Relaxed surfaces of CuSiO3 (C2/m)

Miller indices refer to the conventional cell with roughly a = 30.9 Å, b = 2.8 Å, c = 12.7 Å, beta = 96.0°. A slab's termination, or an adsorbate's site, needn't be the most stable one. Unless it was free, the lattice is the bulk crystal's, which may come from another functional.

A (20-1) slab (8 Cu, 24 O and 8 Si atoms, net moment 2 μB), relaxed in r2SCAN+rVV10:
40
Lattice="2.8305 0 0 1.4153 18.9835 0 0 0 22.8412" pbc="T T F"
O 2.831 16.274 6.968
O 1.415 14.075 7.289
Si 1.415 15.684 7.554
Cu 2.831 12.854 7.698
O 2.831 9.426 8.141
O 1.415 11.633 8.058
Si 1.415 10.103 8.624
O 2.831 2.198 9.213
O 1.415 15.958 9.172
O 1.415 5.228 9.529
O 2.831 18.965 9.51
Si 1.415 1.592 9.785
Cu 2.831 15.113 10.238
Si 2.831 5.582 10.284
O 1.415 10.097 10.259
Cu 1.415 17.963 10.352
O 2.831 7.18 10.587
O 1.415 14.221 11.141
Cu 2.831 10.93 11.308
O 1.415 1.859 11.411
O 2.831 17.121 11.422
Cu 1.415 8.052 11.532
O 2.831 4.758 11.694
O 1.415 11.801 12.253
Cu 2.831 1.018 12.481
Cu 1.415 3.867 12.597
O 2.831 8.884 12.581
Si 1.415 13.401 12.552
Si 2.831 17.388 13.047
O 1.415 0.016 13.322
O 2.831 13.756 13.306
O 1.415 16.782 13.62
O 2.831 3.023 13.663
Si 2.831 8.878 14.216
O 1.415 9.556 14.699
O 2.831 7.348 14.781
Cu 1.415 6.127 15.14
Si 2.831 3.297 15.281
O 2.831 4.905 15.546
O 1.415 2.706 15.867

A (20-1) slab with H2O added as an adsorbate (16 Cu, 2 H, 49 O and 16 Si atoms, net moment 4 μB), relaxed in r2SCAN+rVV10 with the first 48 atoms held:
83
Lattice="5.661 0 0 1.4153 18.9835 0 0 0 22.8412" pbc="T T F"
O 2.831 16.274 5.718
O 5.661 16.274 5.718
O 1.415 14.075 6.039
O 4.246 14.075 6.039
Si 1.415 15.684 6.304
Si 4.246 15.684 6.304
Cu 2.831 12.854 6.448
Cu 5.661 12.854 6.448
O 1.415 11.633 6.808
O 4.246 11.633 6.808
O 2.831 9.426 6.891
O 5.661 9.426 6.891
Si 1.415 10.103 7.374
Si 4.246 10.103 7.374
O 1.415 15.958 7.922
O 4.246 15.958 7.922
O 2.831 2.198 7.963
O 5.661 2.198 7.963
O 1.415 5.228 8.279
O 4.246 5.228 8.279
O 2.831 18.965 8.26
O 5.661 18.965 8.26
Si 1.415 1.592 8.535
Si 4.246 1.592 8.535
Si 2.831 5.582 9.034
Si 5.661 5.582 9.034
O 1.415 10.097 9.009
O 4.246 10.097 9.009
Cu 2.831 15.113 8.988
Cu 5.661 15.113 8.988
Cu 1.415 17.963 9.102
Cu 4.246 17.963 9.102
O 2.831 7.18 9.337
O 5.661 7.18 9.337
O 1.415 14.221 9.891
O 4.246 14.221 9.891
Cu 2.831 10.93 10.058
Cu 5.661 10.93 10.058
O 1.415 1.859 10.161
O 4.246 1.859 10.161
O 2.831 17.121 10.172
O 5.661 17.121 10.172
Cu 1.415 8.052 10.282
Cu 4.246 8.052 10.282
O 2.831 4.758 10.444
O 5.661 4.758 10.444
O 1.415 11.801 11.003
O 4.246 11.801 11.003
Cu 2.83 1.042 11.246
Cu 5.661 1.038 11.235
O 2.83 8.911 11.309
O 5.661 8.909 11.311
Si 1.415 13.398 11.302
Si 4.246 13.398 11.302
Cu 1.418 3.882 11.369
Cu 4.242 3.882 11.369
Si 2.828 17.377 11.792
Si 5.663 17.377 11.792
O 1.407 0.007 12.078
O 4.253 0.007 12.078
O 2.831 13.76 12.055
O 5.661 13.76 12.055
O 2.83 2.993 12.426
O 5.66 3.053 12.439
O 1.415 16.775 12.371
O 4.245 16.786 12.373
Si 2.83 8.996 12.945
Si 5.66 8.996 12.948
O 1.415 9.703 13.385
O 4.244 9.702 13.385
O 2.829 7.5 13.583
O 5.66 7.505 13.593
Cu 1.421 6.257 13.858
Cu 4.237 6.257 13.858
H 2.067 0.33 14.002
H 3.581 0.32 14.019
Si 2.829 3.343 14.044
Si 5.659 3.445 14.043
O 2.829 4.989 14.136
O 5.659 5.059 14.202
O 2.82 0.645 14.515
O 1.388 2.895 14.678
O 4.269 2.893 14.678

A (20-1) slab with H2O added as an adsorbate (16 Cu, 2 H, 49 O and 16 Si atoms, net moment 4 μB), relaxed in r2SCAN+rVV10 with the first 48 atoms held:
83
Lattice="5.661 0 0 1.4153 18.9835 0 0 0 22.8412" pbc="T T F"
O 2.831 16.274 5.718
O 5.661 16.274 5.718
O 1.415 14.075 6.039
O 4.246 14.075 6.039
Si 1.415 15.684 6.304
Si 4.246 15.684 6.304
Cu 2.831 12.854 6.448
Cu 5.661 12.854 6.448
O 1.415 11.633 6.808
O 4.246 11.633 6.808
O 2.831 9.426 6.891
O 5.661 9.426 6.891
Si 1.415 10.103 7.374
Si 4.246 10.103 7.374
O 1.415 15.958 7.922
O 4.246 15.958 7.922
O 2.831 2.198 7.963
O 5.661 2.198 7.963
O 1.415 5.228 8.279
O 4.246 5.228 8.279
O 2.831 18.965 8.26
O 5.661 18.965 8.26
Si 1.415 1.592 8.535
Si 4.246 1.592 8.535
Si 2.831 5.582 9.034
Si 5.661 5.582 9.034
O 1.415 10.097 9.009
O 4.246 10.097 9.009
Cu 2.831 15.113 8.988
Cu 5.661 15.113 8.988
Cu 1.415 17.963 9.102
Cu 4.246 17.963 9.102
O 2.831 7.18 9.337
O 5.661 7.18 9.337
O 1.415 14.221 9.891
O 4.246 14.221 9.891
Cu 2.831 10.93 10.058
Cu 5.661 10.93 10.058
O 1.415 1.859 10.161
O 4.246 1.859 10.161
O 2.831 17.121 10.172
O 5.661 17.121 10.172
Cu 1.415 8.052 10.282
Cu 4.246 8.052 10.282
O 2.831 4.758 10.444
O 5.661 4.758 10.444
O 1.415 11.801 11.003
O 4.246 11.801 11.003
Cu 2.83 1.021 11.23
Cu 5.661 1.021 11.23
O 2.829 8.883 11.332
O 5.662 8.902 11.322
Si 1.415 13.4 11.301
Si 4.246 13.4 11.301
Cu 1.415 3.877 11.357
Cu 4.246 3.872 11.352
Si 2.831 17.39 11.797
Si 5.661 17.391 11.797
O 1.416 0.017 12.073
O 4.245 0.018 12.072
O 2.831 13.755 12.058
O 5.661 13.755 12.057
O 2.83 3.038 12.421
O 5.661 3.017 12.411
O 1.415 16.785 12.371
O 4.246 16.784 12.371
Si 2.834 8.819 12.963
Si 5.658 8.819 12.954
O 5.651 7.267 13.435
O 2.839 7.281 13.491
O 1.414 9.474 13.481
O 4.247 9.493 13.467
Cu 4.246 6.063 13.882
Si 2.831 3.264 14.047
Si 5.658 3.255 14.035
Cu 1.41 6.098 13.99
O 5.65 4.851 14.344
O 2.838 4.857 14.385
O 4.245 2.64 14.607
O 1.414 2.652 14.612
O 1.366 6.979 16.198
H 1.787 7.846 16.19
H 1.944 6.422 16.73
